Relaxed structures from a DFT study of Si3Ge (P-4m2) with As on 12.5% of the Ge sites (1.5×10²¹ cm⁻³); ordered alloy, periodic array of neutral dopants, at the undoped r2SCAN lattice

They can include metastable forms, forms that only their symmetry keeps from distorting, and reference structures, such as a clean host or a free molecule. Many lattices were held, and may come from another functional.

A doped cell (Ge7Si24As), relaxed in r2SCAN on the undoped crystal's lattice:
{"group": "I-42m", "cell": {"a": 10.99, "c": 10.985}, "sites": [["As", "2a", 0, 0, 0], ["Ge", "2b", 0, 0, 0.5], ["Ge", "4c", 0, 0.5, 0], ["Ge", "8i", 0.25, 0.25, 0.9987], ["Si", "8i", 0.1253, 0.1253, 0.6278], ["Si", "8i", 0.1266, 0.1266, 0.13], ["Si", "16j", 0.0014, 0.2502, 0.7498], ["Si", "16j", 0.1248, 0.3747, 0.3716]]}
